Relaxed point defects in ScInTe3 (Cmc21)

Each is one defect in a periodic cell, named by the atoms that it adds and removes. Nearby atoms may have rearranged, and its site needn't be the most stable one. Unless it was free, the lattice is the bulk crystal's, which may come from another functional.

Br in place of one Te atom (BrIn10Sc10Te29, charge +1), relaxed in r2SCAN+rVV10:
50
Lattice="8.562 0 -7.0649 6.4215 10.9143 0 6.4215 -10.9143 7.0649" pbc="T T T"
In 12.844 8.288 -6.489
Te 10.658 2.174 -5.699
Te 8.565 -1.285 -5.27
Te 12.833 5.823 -5.058
Sc 12.847 -3.63 -3.525
Sc 10.711 7.279 -3.526
Sc 14.975 7.254 -3.516
In 6.197 2.807 -3.067
In 10.919 2.812 -3.073
In 14.995 2.545 -2.959
Te 10.686 -2.248 -2.15
Te 14.993 -2.274 -2.133
Te 6.441 -2.244 -2.143
Te 8.57 8.657 -2.146
Br 8.567 1.666 -1.891
Te 4.312 1.246 -1.752
Te 12.796 1.25 -1.751
Te 17.119 1.212 -1.724
Te 12.83 -5.876 -1.568
Te 14.986 5.013 -1.556
Te 6.428 5.088 -1.492
Te 10.694 5.088 -1.492
Sc 10.709 -7.285 0.001
Sc 14.975 -7.238 -0.029
Sc 4.268 3.629 0.025
Sc 12.865 3.642 0.045
Sc 8.563 3.661 0.065
In 6.443 -2.608 0.575
In 10.718 -2.621 0.564
In 14.994 -2.619 0.585
In 8.579 8.325 0.573
Te 12.876 -8.736 1.372
Te 6.433 2.214 1.369
Te 10.693 2.218 1.372
Te 14.997 2.218 1.397
Te 4.305 -1.255 1.786
Te 8.588 -1.269 1.785
Te 12.853 -1.265 1.784
Te 17.138 -1.268 1.791
Te 6.415 -5.067 2.002
Te 10.704 -5.086 1.991
Te 14.982 -5.086 2.003
Te 8.56 5.85 1.982
Sc 8.57 -3.652 3.528
Sc 12.846 -3.638 3.526
In 8.534 -8.346 4.117
In 10.674 2.564 4.103
Te 10.709 -2.278 4.926
Te 12.824 1.233 5.342
Te 8.575 -5.877 5.515

Br in place of one Te atom (BrIn10Sc10Te29, charge -1), relaxed in r2SCAN+rVV10:
50
Lattice="8.562 0 -7.0649 6.4215 10.9143 0 6.4215 -10.9143 7.0649" pbc="T T T"
In 12.917 8.286 -6.535
Te 10.757 2.228 -5.645
Te 8.818 -1.567 -5.494
Te 12.819 5.856 -5.043
Sc 10.743 7.353 -3.595
Sc 12.807 -3.676 -3.458
Sc 15.039 7.258 -3.49
In 6.425 2.671 -2.93
In 10.707 2.699 -2.941
In 14.954 2.704 -2.949
Br 8.581 8.589 -2.487
Te 6.457 -2.202 -2.171
Te 10.707 -2.15 -2.161
Te 14.981 -2.208 -2.162
Te 17.122 1.324 -1.778
Te 4.287 1.297 -1.717
Te 12.837 1.324 -1.727
Te 8.574 1.503 -1.596
Te 6.381 5.177 -1.58
Te 10.749 5.183 -1.558
Te 12.935 -5.846 -1.392
Te 14.939 5.097 -1.405
Sc 10.724 -7.273 0.029
Sc 15.048 -7.297 0.047
Sc 4.299 3.692 0.021
Sc 12.813 3.68 0.065
Sc 8.564 4.045 0.144
In 8.597 7.405 0.334
In 10.676 -2.539 0.54
In 6.405 -2.644 0.555
In 15.032 -2.571 0.553
Te 12.878 -8.675 1.427
Te 6.439 2.332 1.389
Te 10.661 2.313 1.405
Te 14.991 2.257 1.413
Te 4.093 -1.579 1.622
Te 12.858 -1.208 1.72
Te 17.214 -1.215 1.713
Te 8.519 -1.236 1.774
Te 10.719 -5.005 1.967
Te 15.021 -5.04 1.984
Te 6.44 -5.074 2.062
Te 8.571 5.475 2.635
Sc 12.866 -3.58 3.43
Sc 8.559 -3.603 3.537
In 8.572 -8.28 4.125
In 10.731 2.679 4.126
Te 10.741 -2.221 4.868
Te 12.867 1.262 5.326
Te 8.573 -5.821 5.533

Br in place of one Te atom (BrIn10Sc10Te29, atomic moments summing to 0.6 μB), relaxed in r2SCAN+rVV10:
50
Lattice="8.562 0 -7.0649 6.4215 10.9143 0 6.4215 -10.9143 7.0649" pbc="T T T"
In 12.843 8.274 -6.473
Te 10.664 2.163 -5.754
Te 8.564 -1.292 -5.261
Te 12.83 5.816 -5.039
Sc 12.84 -3.645 -3.508
Sc 14.977 7.241 -3.497
Sc 10.713 7.26 -3.493
In 6.212 2.826 -3.105
In 10.915 2.852 -3.114
In 14.992 2.564 -2.988
Te 14.989 -2.271 -2.119
Te 6.443 -2.233 -2.129
Te 10.685 -2.239 -2.132
Te 8.565 8.658 -2.133
Br 8.571 1.692 -1.904
Te 4.32 1.276 -1.763
Te 12.796 1.288 -1.757
Te 17.118 1.231 -1.745
Te 12.832 -5.869 -1.556
Te 14.988 5.025 -1.542
Te 6.422 5.099 -1.467
Te 10.697 5.107 -1.45
Sc 10.711 -7.298 -0.008
Sc 14.979 -7.253 -0.034
Sc 4.263 3.623 0.018
Sc 12.859 3.634 0.04
Sc 8.563 3.655 0.049
In 6.441 -2.614 0.587
In 10.721 -2.636 0.58
In 14.996 -2.637 0.598
In 8.579 8.31 0.585
Te 12.875 -8.745 1.317
Te 6.43 2.201 1.337
Te 10.692 2.2 1.334
Te 14.994 2.201 1.364
Te 4.301 -1.259 1.798
Te 8.589 -1.276 1.793
Te 12.857 -1.282 1.8
Te 17.136 -1.281 1.806
Te 6.414 -5.066 2.016
Te 10.699 -5.096 2.006
Te 14.984 -5.097 2.023
Te 8.555 5.848 2
Sc 8.567 -3.661 3.547
Sc 12.842 -3.661 3.551
In 8.543 -8.325 4.089
In 10.676 2.579 4.07
Te 10.707 -2.271 4.943
Te 12.827 1.256 5.314
Te 8.571 -5.862 5.524
